Relaxed surfaces of AlW3 (Fm-3m)

Miller indices refer to the conventional cell with roughly a = 6.3 Å. A slab's termination, or an adsorbate's site, needn't be the most stable one. Unless it was free, the lattice is the bulk crystal's, which may come from another functional.

A (110) slab (7 Al and 21 W atoms), relaxed in r2SCAN:
28
Lattice="4.4456 0 0 0 6.287 0 0 0 28.0768" pbc="T T F"
Al 0 0 7.081
W 0 3.144 7.44
W 2.223 1.559 7.496
W 2.223 4.728 7.496
W 0 1.558 9.523
W 0 4.729 9.523
W 2.223 0 9.639
Al 2.223 3.144 9.672
Al 0 0 11.802
W 2.223 1.569 11.837
W 0 3.144 11.783
W 2.223 4.718 11.837
W 2.223 0 14.038
W 0 1.578 14.038
Al 2.223 3.144 14.038
W 0 4.709 14.038
W 2.223 1.569 16.24
W 2.223 4.718 16.24
Al 0 0 16.274
W 0 3.144 16.294
W 2.223 0 18.437
Al 2.223 3.144 18.405
W 0 1.558 18.554
W 0 4.729 18.554
W 2.223 1.559 20.581
W 0 3.144 20.637
W 2.223 4.728 20.581
Al 0 0 20.996

A (100) slab (10 Al and 30 W atoms), relaxed in r2SCAN with the first 16 atoms held:
40
Lattice="6.287 0 0 0 6.287 0 0 0 28.8859" pbc="T T F"
W 1.572 1.572 12.085
W 4.715 1.572 12.085
W 1.572 4.715 12.085
W 4.715 4.715 12.085
Al 0 0 13.657
W 3.144 0 13.657
W 0 3.144 13.657
Al 3.144 3.144 13.657
W 1.572 1.572 15.229
W 4.715 1.572 15.229
W 1.572 4.715 15.229
W 4.715 4.715 15.229
W 0 0 16.801
Al 3.144 0 16.801
Al 0 3.144 16.801
W 3.144 3.144 16.801
Al 0 0 7.413
Al 3.144 3.144 7.416
W 3.144 0 7.59
W 0 3.144 7.59
W 1.57 1.57 8.936
W 4.717 1.57 8.936
W 1.57 4.717 8.936
W 4.717 4.717 8.936
W 0 0 10.543
Al 3.144 0 10.526
Al 0 3.144 10.526
W 3.144 3.144 10.54
W 1.517 1.517 18.406
W 4.77 1.517 18.406
W 1.517 4.77 18.406
W 4.77 4.77 18.406
Al 3.144 3.144 19.618
W 3.144 0 19.968
W 0 3.144 19.968
Al 0 0 20.255
W 1.84 1.84 21.453
W 4.447 1.84 21.453
W 1.84 4.447 21.453
W 4.447 4.447 21.453

A (211) slab (8 Al and 24 W atoms), relaxed in r2SCAN:
32
Lattice="4.4456 0 0 0 10.8895 0 0 0 23.7234" pbc="T T F"
Al 2.223 3.777 7.265
W 2.223 1.123 7.623
W 2.223 9.234 7.608
W 2.223 6.433 7.696
Al 0 10.721 8.436
W 0 2.497 8.502
W 0 5.283 8.63
W 0 8.008 8.552
W 2.223 4.618 9.886
W 2.223 10.04 9.941
W 2.223 1.862 10.044
Al 2.223 7.349 10.08
W 0 0.836 11.145
Al 0 3.549 11.131
W 0 6.29 11.181
W 0 9.035 11.23
W 2.223 5.485 12.493
W 2.223 8.229 12.542
Al 2.223 0.081 12.592
W 2.223 2.794 12.578
Al 0 7.17 13.643
W 0 1.768 13.679
W 0 4.479 13.782
W 0 9.901 13.837
W 2.223 9.236 15.093
W 2.223 1.133 15.222
W 2.223 6.511 15.171
Al 2.223 3.799 15.287
W 0 8.086 16.028
W 0 2.506 16.101
W 0 5.285 16.116
Al 0 10.742 16.459

A (111) slab (8 Al and 24 W atoms), relaxed in r2SCAN with the first 14 atoms held:
32
Lattice="4.4456 0 0 0 7.7 0 0 0 29.2593" pbc="T T F"
Al 0 2.567 11.907
Al 2.223 6.417 11.907
W 2.223 1.283 12.815
W 0 5.133 12.815
W 0 0 13.722
W 2.223 3.85 13.722
W 0 2.567 14.63
W 2.223 6.417 14.63
Al 2.223 1.283 15.537
Al 0 5.133 15.537
W 0 0 16.445
W 2.223 3.85 16.445
W 0 2.567 17.352
W 2.223 6.417 17.352
W 0 4.948 7.808
Al 2.223 3.31 7.928
Al 0 7.681 8.356
W 2.223 6.099 9.05
W 0 2.638 9.17
W 2.223 1.18 9.972
W 0 5.142 10.265
W 2.223 3.815 10.883
W 0 0.018 11.042
W 2.223 1.234 18.303
W 0 5.168 18.286
Al 2.223 3.803 19.016
Al 0 0.032 19.33
W 2.223 6.297 20.083
W 0 2.658 20.176
W 2.223 1.189 20.772
W 0 5.208 20.888
W 2.223 3.867 21.523

A (311) slab (14 Al and 42 W atoms), relaxed in r2SCAN with the first 22 atoms held:
56
Lattice="7.7 0 0 2.5667 8.5127 0 0 0 28.0093" pbc="T T F"
Al 0 0 11.635
Al 1.283 4.256 11.635
W 5.133 0.774 12.109
W 6.417 5.03 12.109
W 2.567 1.548 12.583
W 3.85 5.804 12.583
W 7.7 2.322 13.057
W 8.983 6.578 13.057
Al 5.133 3.096 13.531
Al 6.417 7.352 13.531
W 2.567 3.869 14.005
W 3.85 8.126 14.005
W 6.417 0.387 14.479
W 7.7 4.643 14.479
W 3.85 1.161 14.952
W 5.133 5.417 14.952
Al 1.283 1.935 15.426
Al 2.567 6.191 15.426
W 6.417 2.709 15.9
W 7.7 6.965 15.9
W 3.85 3.482 16.374
W 5.133 7.739 16.374
W 4.349 5.658 7.675
Al 9.264 6.505 7.736
Al 7.757 2.287 7.981
W 5.268 3.265 8.419
W 6.546 7.144 8.415
W 2.565 3.957 8.884
W 3.834 8.048 8.901
W 7.444 4.76 9.045
W 6.328 0.367 9.163
Al 3.796 1.182 9.519
Al 5.107 5.449 10.019
W 1.279 1.921 10.229
W 2.566 6.191 10.196
W 6.409 2.686 10.705
W 7.715 6.982 10.732
W 3.823 3.433 11.127
W 5.15 7.806 11.149
W 8.984 4.3 16.911
W 2.564 8.481 16.872
Al 5.113 0.768 17.275
Al 6.395 5.037 17.284
W 2.544 1.545 17.818
W 3.881 5.8 17.834
W 7.69 2.312 18.114
W 9.014 6.606 18.305
W 6.463 7.346 18.839
W 5.196 3.039 18.853
Al 3.796 8.06 19.349
Al 2.633 3.913 19.364
W 6.356 0.619 19.603
W 7.665 4.524 19.552
W 5.218 5.408 19.936
W 3.543 1.199 20.02
W 0.992 2.007 20.396

A (210) slab (16 Al and 48 W atoms), relaxed in r2SCAN:
64
Lattice="6.287 0 0 0 14.0583 0 0 0 25.9866" pbc="T T F"
Al 3.144 11.276 7.376
W 3.144 4.034 7.665
W 1.476 9.379 8.302
W 4.811 9.379 8.302
Al 0 13.859 8.318
W 1.563 2.015 8.362
W 4.724 2.015 8.362
W 3.144 13.871 8.635
Al 3.144 7.155 8.666
W 0 7.161 8.98
W 1.41 11.784 9.31
W 4.877 11.784 9.31
W 1.568 4.949 9.392
W 4.719 4.949 9.392
Al 3.144 2.933 10.302
W 0 2.963 10.312
W 3.144 9.845 10.298
Al 0 9.838 10.482
W 1.569 0.724 10.629
W 4.718 0.724 10.629
W 1.587 7.761 10.949
W 4.7 7.761 10.949
Al 3.144 12.641 11.363
W 3.144 5.649 11.537
W 0 12.655 11.498
Al 0 5.623 11.553
W 1.586 3.538 12.344
W 4.701 3.538 12.344
W 1.585 10.614 12.416
W 4.702 10.614 12.416
Al 0 1.352 12.831
W 3.144 1.349 12.881
W 0 8.491 13.106
Al 3.144 8.489 13.155
W 1.558 6.303 13.642
W 4.729 6.303 13.642
W 1.559 13.285 13.571
W 4.728 13.285 13.571
W 0 4.191 14.45
Al 3.144 4.218 14.434
W 3.144 11.244 14.489
Al 0 11.258 14.624
W 1.556 2.079 15.038
W 4.731 2.079 15.038
W 1.574 9.116 15.358
W 4.713 9.116 15.358
Al 3.144 0.003 15.504
Al 0 6.908 15.685
W 3.144 6.878 15.674
W 0 14.054 15.689
W 1.575 4.892 16.594
W 4.712 4.892 16.594
W 1.733 12.115 16.676
W 4.554 12.115 16.676
W 3.144 2.68 17.006
Al 0 2.686 17.321
W 0 10.028 17.352
W 1.58 7.826 17.625
W 4.707 7.826 17.625
W 1.667 0.462 17.684
W 4.62 0.462 17.684
Al 3.144 10.04 17.669
W 0 5.806 18.322
Al 0 12.623 18.61

A (331) slab (16 Al and 48 W atoms), relaxed in r2SCAN with the first 22 atoms held:
64
Lattice="8.8912 0 0 2.2228 9.689 0 0 0 26.2788" pbc="T T F"
W 4.446 4.08 11.336
W 8.891 4.08 11.336
W 2.223 2.55 11.697
W 6.668 2.55 11.697
Al 4.446 1.02 12.058
Al 8.891 1.02 12.058
W 4.446 9.179 12.418
W 8.891 9.179 12.418
W 2.223 7.649 12.779
W 6.668 7.649 12.779
W 4.446 6.119 13.139
W 8.891 6.119 13.139
Al 2.223 4.59 13.5
Al 6.668 4.59 13.5
W 4.446 3.06 13.861
W 8.891 3.06 13.861
W 2.223 1.53 14.221
W 6.668 1.53 14.221
W 0 0 14.582
W 4.446 0 14.582
Al 4.446 8.159 14.942
Al 8.891 8.159 14.942
Al 4.556 0.03 7.724
W 2.195 1.385 7.728
Al 10.971 9.617 7.794
W 4.486 8.252 8.198
W 6.522 6.533 8.448
W 8.756 8.006 8.528
W 2.296 6.624 8.632
W 4.467 5.035 8.885
W 8.765 5.202 8.894
Al 6.664 3.438 8.962
Al 2.136 3.775 8.962
W 9.005 2.12 9.425
W 4.285 2.168 9.405
W 6.66 0.71 9.831
W 2.207 0.438 10.015
W 6.741 8.586 10.193
W 2.171 8.641 10.281
Al 4.447 7.141 10.645
Al 8.913 7.046 10.824
W 6.648 5.577 10.902
W 2.249 5.589 10.985
W 2.223 6.609 15.351
W 6.669 6.652 15.374
W 4.454 5.119 15.568
W 8.884 5.106 15.597
W 2.265 3.614 16.052
W 6.63 3.612 16.051
Al 8.891 2.178 16.25
Al 4.443 1.919 16.573
W 2.039 0.474 16.87
W 6.844 0.471 16.866
W 6.676 8.675 16.993
W 2.224 8.437 17.115
W 4.483 7.064 17.425
W 8.864 7.082 17.423
W 4.451 4.298 18.023
W 8.894 4.232 18.073
Al 6.692 5.749 18.206
Al 2.209 5.762 18.204
W 6.682 2.846 18.37
W 2.199 2.851 18.375
W 8.895 1.034 18.464
